Relaxed structures from a DFT study of the reaction O-H* + InCp → O-In* + CpH (first ligand exchange) on hydroxylated bixbyite In2O3(111), with 3.4 bridging OH per nm²

They can include metastable forms and reference structures, such as a clean host or a free molecule. Learned potentials proposed many of the starting structures, and made any amorphous part.

A slab (H11In49O78), relaxed in r2SCAN+rVV10 with the first 49 atoms held:
138
Lattice="14.3236 0 0 -7.1618 12.4046 0 0 0 27.5" pbc="T T F"
H 4.276 0.312 6.001
H 11.913 3.546 6
H 5.291 8.563 6
H 0.086 6.326 6.257
H -1.729 9.163 6.256
H 1.632 9.319 6.257
O 4.125 0.157 6.938
O 12.12 3.493 6.937
O 5.232 8.755 6.94
O -0.043 6.332 7.211
O 1.694 9.202 7.21
O -1.659 9.272 7.21
O 3.449 5.996 7.621
O -3.697 6.417 7.621
O 0.241 12.394 7.621
O 8.838 3.029 7.812
O 5.363 3.233 7.812
O 7.277 6.14 7.812
O 10.528 0.131 7.859
O 2.008 3.218 7.858
O 8.942 9.053 7.859
In -1.904 5.331 8.169
In 3.492 8.091 8.17
In -1.595 11.385 8.169
In 3.666 1.933 8.328
In 7.031 1.986 8.265
In 10.812 2.209 8.328
In 9.084 5.096 8.264
In 5.364 5.319 8.264
In 7 8.26 8.328
In -0.003 8.269 8.389
In 1.7 5.216 8.525
In -3.497 8.32 8.525
In 1.79 11.269 8.525
In 0.347 2.245 8.673
In -5.394 10.978 8.673
In 5.04 11.583 8.672
O 1.87 0.644 8.817
O 12.826 1.298 8.816
O 6.782 10.46 8.818
O -0.257 4.351 9.133
O 3.517 10.007 9.134
O -3.268 10.448 9.133
O 5.279 0.783 9.196
O 11.002 4.181 9.196
O 5.197 7.437 9.195
O -1.653 7.294 9.305
O 1.667 7.327 9.305
O -0.021 10.185 9.306
O 7.323 2.228 10.34
O 5.447 4.94 10.33
O 8.722 5.185 10.339
O 10.543 1.832 10.548
O 3.471 2.351 10.527
O 7.454 8.203 10.519
O 1.942 4.892 10.687
O -3.901 8.276 10.693
O 1.952 11.653 10.703
O 0.299 2.031 10.839
O -5.55 11.14 10.833
O 5.265 11.647 10.842
In 2.045 0.869 11.176
In 5.385 1.31 11.188
In 12.548 1.35 11.154
In 10.497 4.033 11.209
In 5.568 7.074 11.211
In 6.896 10.179 11.162
In 0.001 4.149 11.306
In -3.58 10.335 11.313
In 3.575 10.331 11.308
In 7.159 4.116 11.369
In 0.265 10.48 11.439
In 8.77 1.183 11.532
In 3.811 4.23 11.468
In 1.782 6.934 11.456
In 8.906 6.976 11.463
In -2.06 7.388 11.459
O -0.289 6.26 11.775
O 1.858 9.033 11.778
O -1.594 9.537 11.787
O -1.927 3.4 11.926
O 5.198 9.041 11.949
O -3.271 12.392 11.956
O 6.85 0.052 12.083
O 10.839 5.916 12.131
O 3.76 6.439 12.135
O 5.594 3.04 12.389
O 8.886 3.26 12.396
O 6.996 6.015 12.374
O 1.613 0.966 13.317
O 12.677 0.973 13.277
O 7.254 10.456 13.266
O 3.562 10.673 13.442
O 0.271 3.964 13.478
O 3.31 4.091 13.468
O 9.028 7.463 13.465
O -3.878 10.181 13.474
O 9.058 0.744 13.638
O 1.489 7.01 13.811
O -1.861 7.62 13.796
O 0.359 10.266 13.896
In -0.337 6.041 13.96
In 2.106 9.117 13.953
In -1.787 9.678 13.967
In -1.679 3.071 14.09
In 5.385 9.469 14.115
In -3.744 12.337 14.113
In 7.123 0.074 14.2
In 7.133 12.356 14.245
In 3.491 6.088 14.337
In 10.653 6.333 14.33
In 10.957 0.171 14.433
In 7.275 6.29 14.45
In 1.872 2.934 14.465
In 8.948 2.944 14.48
In 5.184 3.197 14.456
In 8.752 9.281 14.453
O -1.995 5.066 14.779
O 3.788 8.184 14.792
O -1.857 11.613 14.786
O 7.003 2.129 14.899
O 8.943 5.036 14.89
O 5.451 5.254 14.896
O 3.652 1.842 15.031
O 10.893 2.291 14.975
O 6.915 8.292 15.033
O 5.527 11.382 15.318
O 0.016 1.957 15.396
O -5.462 11.39 15.4
O 2.162 4.801 15.688
O -4.088 8.124 15.686
H -0.125 1.971 16.349
O 2.946 11.77 16.266
H -5.418 11.492 16.357
H 2.298 4.792 16.64
H -4.209 7.992 16.63
H 2.408 12.366 16.798
In 4.738 10.878 17.286
